Relaxed structures from a DFT study of the aqueous equilibrium [Zn(C4H5O6)(H2O)4]⁺ + H2O ⇌ [Zn(C4H4O6)(H2O)5] + H⁺; ligand, in any protonation state: L-tartrate

They can include metastable forms and fragments. Learned potentials proposed many of the starting structures.

A dissolved species (4 C, 15 H, 11 O and 1 Zn atoms, charge +1, singlet), relaxed in B3LYP-D4 in a continuum of water:
31
pbc="F F F"
Zn -0.993 -1.132 -0.901
O 3.232 1.417 1.036
C 2.188 0.672 1.358
O 2.089 -0.506 1.048
C 1.118 1.445 2.129
O 0.269 0.569 2.823
C 0.294 2.392 1.2
O 1.061 3.476 0.743
C -0.338 1.619 0.035
O -0.914 0.528 0.351
O -0.23 2.086 -1.116
H 1.632 2.083 2.862
H -0.535 2.751 1.837
O 1.043 -0.988 -1.614
O -0.186 -2.17 0.788
O -1.199 -2.893 -2.072
O -1.462 0.138 -2.555
O -3.032 -1.438 -0.358
H 3.873 0.896 0.513
H -0.349 0.193 2.163
H 0.967 3.496 -0.228
H 1.194 -0.256 -2.233
H 1.65 -0.825 -0.867
H 0.603 -1.66 1.077
H 0.137 -3.063 0.589
H -0.349 -3.27 -2.353
H -1.681 -3.625 -1.654
H -2.414 0.287 -2.669
H -1.09 0.996 -2.223
H -3.266 -2.343 -0.093
H -3.312 -0.874 0.382

A dissolved species (4 C, 13 H, 10 O and 1 Zn atoms, charge +1, singlet), relaxed in B3LYP-D4 in a continuum of water:
28
pbc="F F F"
Zn -1.053 0.66 1.004
O -1.807 0.562 -0.893
C -1.244 -0.178 -1.765
O -1.59 -0.282 -2.952
C -0.022 -1.01 -1.305
O 0.149 -0.939 0.114
C 1.248 -0.505 -2.006
O 1.347 0.893 -1.837
C 2.483 -1.218 -1.451
O 2.434 -2.529 -1.663
O 3.4 -0.651 -0.897
H -0.194 -2.051 -1.605
H 1.168 -0.767 -3.074
O 0.436 2.066 0.431
O -2.57 -0.685 1.721
O -2.252 2.244 1.71
O -0.065 0.271 2.844
H -0.047 -1.801 0.513
H 2.093 1.244 -2.347
H 3.234 -2.958 -1.301
H 0.889 1.711 -0.374
H 1.132 2.188 1.095
H -3.034 -1.146 1.004
H -2.238 -1.387 2.305
H -2.782 2.046 2.499
H -1.774 3.065 1.915
H -0.245 0.924 3.541
H 0.903 0.231 2.774

A dissolved species (4 C, 11 H, 9 O and 1 Zn atoms, charge +1, singlet), relaxed in B3LYP-D4 in a continuum of water:
25
pbc="F F F"
Zn 0.799 -1.317 -0.069
O -0.321 3.35 0.502
C -0.042 2.136 0.941
O 0.983 1.91 1.561
C -1.114 1.075 0.661
O -0.707 -0.218 1.051
C -1.567 1.034 -0.813
O -2.186 2.277 -1.096
C -0.458 0.752 -1.85
O 0.355 -0.211 -1.635
O -0.448 1.462 -2.864
H -1.998 1.377 1.247
H -2.293 0.206 -0.894
O -0.222 -3.005 0.456
O 2.211 -0.514 1.175
O 2.242 -2.417 -1.117
H 0.299 -3.818 0.567
H 2.773 -3.036 -0.589
H 1.851 0.343 1.51
H -0.802 -2.944 1.234
H -1.927 2.499 -2.015
H -0.647 -0.283 2.019
H 1.909 -2.935 -1.868
H 2.438 -1.045 1.956
H -1.132 3.324 -0.07

A dissolved species (4 C, 15 H, 11 O and 1 Zn atoms, charge +1, singlet), relaxed in B3LYP-D4 in a continuum of water:
31
pbc="F F F"
Zn 0.343 -1.625 -0.672
O -2.552 2.391 1.05
C -1.414 2.522 0.386
O -1.282 2.226 -0.791
C -0.266 3.039 1.254
O 0.648 3.785 0.493
C 0.44 1.844 1.977
O -0.413 1.218 2.899
C 0.962 0.861 0.921
O 0.415 -0.28 0.909
O 1.832 1.278 0.118
H -0.684 3.691 2.034
H 1.302 2.284 2.503
O 1.994 -0.704 -1.626
O 1.703 -2.968 0.3
O -1.226 -2.605 0.403
O -1.025 -0.408 -1.781
O 0.073 -3.068 -2.23
H 0.819 -3.68 -2.342
H -1.92 -0.779 -1.837
H 2.506 -3.173 -0.206
H 1.804 -0.427 -2.536
H -1.726 -2.011 0.986
H -0.63 0.34 2.532
H 1.32 -3.829 0.536
H -1.891 -3.041 -0.154
H 2.081 0.134 -1.091
H -1.142 0.501 -1.432
H 1.246 3.159 0.036
H -3.24 2.007 0.472
H -0.077 -2.682 -3.109

A dissolved species (4 C, 15 H, 11 O and 1 Zn atoms, charge +1, singlet), relaxed in B3LYP-D4 in a continuum of water:
31
pbc="F F F"
Zn 0.342 -1.629 -0.679
O -2.555 2.407 1.049
C -1.416 2.527 0.383
O -1.287 2.226 -0.792
C -0.264 3.039 1.249
O 0.651 3.782 0.486
C 0.44 1.841 1.969
O -0.417 1.216 2.89
C 0.96 0.859 0.912
O 0.415 -0.283 0.902
O 1.829 1.275 0.108
H -0.677 3.692 2.03
H 1.303 2.278 2.497
O 1.985 -0.703 -1.641
O 1.703 -2.967 0.299
O -1.221 -2.628 0.39
O -1.033 -0.412 -1.78
O 0.067 -3.067 -2.24
H 0.772 -3.733 -2.302
H -1.928 -0.783 -1.835
H 2.507 -3.174 -0.205
H 1.785 -0.422 -2.548
H -1.588 -2.094 1.113
H -0.631 0.337 2.522
H 1.32 -3.827 0.539
H -1.984 -2.886 -0.152
H 2.074 0.133 -1.103
H -1.148 0.497 -1.431
H 1.245 3.154 0.027
H -3.246 2.028 0.471
H -0.005 -2.686 -3.131

A dissolved species with 12 outer waters (4 C, 37 H, 22 O and 1 Zn atoms, charge +1, singlet), relaxed in B3LYP-D4 in a continuum of water:
64
pbc="F F F"
Zn -1.107 0.657 0.544
O -1.663 0.934 -1.45
C -1.056 0.278 -2.36
O -1.293 0.348 -3.578
C 0.076 -0.658 -1.897
O 0.048 -0.798 -0.49
C 1.43 -0.071 -2.362
O 1.472 1.302 -2.067
C 2.548 -0.841 -1.658
O 2.654 -2.078 -2.063
O 3.249 -0.346 -0.779
H -0.068 -1.635 -2.379
H 1.527 -0.246 -3.446
O 0.568 2.035 0.342
O -2.835 -0.503 1.045
O -2.179 2.364 1.208
O -0.257 -0.082 2.333
H 0.114 -1.764 -0.203
H 2.233 1.743 -2.535
H 3.324 -2.613 -1.492
H 1.003 1.826 -0.526
H 1.236 1.833 1.016
H -3.539 -0.638 0.353
H -2.583 -1.383 1.405
H -2.77 2.146 1.968
H -1.593 3.073 1.512
H -0.501 0.431 3.149
H 0.73 -0.112 2.268
O 4.169 -3.506 -0.564
H 5.069 -3.161 -0.461
H 3.729 -3.371 0.315
O 2.676 -3.052 1.655
H 2.641 -2.092 1.886
H 2.814 -3.526 2.489
O -4.196 1.827 -1.76
H -3.237 1.602 -1.646
H -4.364 2.558 -1.146
O -4.757 -0.687 -0.812
H -4.715 0.236 -1.165
H -5.643 -0.776 -0.429
O 5.142 1.71 -1.17
H 5.148 2.33 -0.425
H 4.49 1.022 -0.922
O 2.431 -0.317 1.922
H 2.699 -0.148 0.995
H 3.062 0.17 2.473
O 0.236 -3.257 0.336
H -0.422 -3.204 1.066
H 1.106 -3.277 0.798
O -1.228 1.183 4.492
H -2.15 1.215 4.147
H -0.962 2.111 4.585
O 3.553 2.465 -3.27
H 4.217 2.33 -2.55
H 3.449 3.426 -3.35
O -3.627 1.102 3.13
H -3.541 0.382 2.462
H -4.566 1.169 3.357
O -1.511 -2.533 2.331
H -1.746 -2.943 3.177
H -0.975 -1.734 2.546
O -3.337 1.999 -4.489
H -2.586 1.429 -4.202
H -3.836 2.118 -3.658

A dissolved species with 12 outer waters (4 C, 39 H, 23 O and 1 Zn atoms, charge +1, singlet), relaxed in B3LYP-D4 in a continuum of water:
67
pbc="F F F"
Zn 0.681 -0.665 -0.867
O -2.169 3.403 1.364
C -1.015 3.515 0.745
O -0.869 3.369 -0.461
C 0.158 3.795 1.689
O 1.156 4.558 1.061
C 0.73 2.447 2.219
O -0.272 1.779 2.949
C 1.282 1.602 1.053
O 0.802 0.446 0.891
O 2.163 2.136 0.328
H -0.22 4.355 2.555
H 1.584 2.711 2.866
O 2.556 0.225 -1.508
O 1.649 -2.259 0.118
O -1.203 -1.388 -0.229
O -0.311 1.034 -1.885
O 0.463 -1.605 -2.766
H 0.898 -2.494 -2.903
H -1.265 0.918 -2.122
H 2.318 -2.81 -0.358
H 2.415 0.548 -2.425
H -1.658 -0.77 0.403
H 0.103 0.941 3.332
H 1.027 -2.873 0.561
H -1.794 -1.539 -1.01
H 2.57 1.028 -0.919
H -0.306 1.867 -1.372
H 1.719 3.938 0.548
H -2.856 2.949 0.783
H 0.825 -1.009 -3.452
O 3.579 -3.584 -1.266
H 4.118 -4.258 -0.827
H 4.168 -2.795 -1.409
O -2.3 0.127 1.727
H -1.621 0.764 2.037
H -2.27 -0.61 2.378
O -1.794 3.116 4.855
H -2.562 3.449 4.368
H -1.248 2.668 4.171
O 1.431 0.763 -3.977
H 0.7 1.122 -3.425
H 1.514 1.344 -4.747
O -3.783 1.723 0.11
H -3.439 1.025 0.721
H -4.735 1.788 0.283
O 1.656 -3.955 -3.162
H 2.389 -3.942 -2.5
H 1.095 -4.705 -2.91
O -0.578 -3.501 1.323
H -0.903 -4.367 1.033
H -0.949 -2.843 0.683
O -2.374 -1.776 -2.64
H -1.434 -1.74 -2.918
H -2.69 -0.848 -2.71
O 4.886 -1.253 -1.535
H 5.327 -1.08 -2.381
H 4.088 -0.67 -1.535
O -2.992 0.913 -2.405
H -3.358 1.223 -1.54
H -3.304 1.544 -3.071
O 0.695 -0.653 3.606
H 0.943 -0.694 2.665
H -0.141 -1.173 3.651
O -1.706 -2.039 3.367
H -2.19 -2.512 4.06
H -1.384 -2.725 2.734
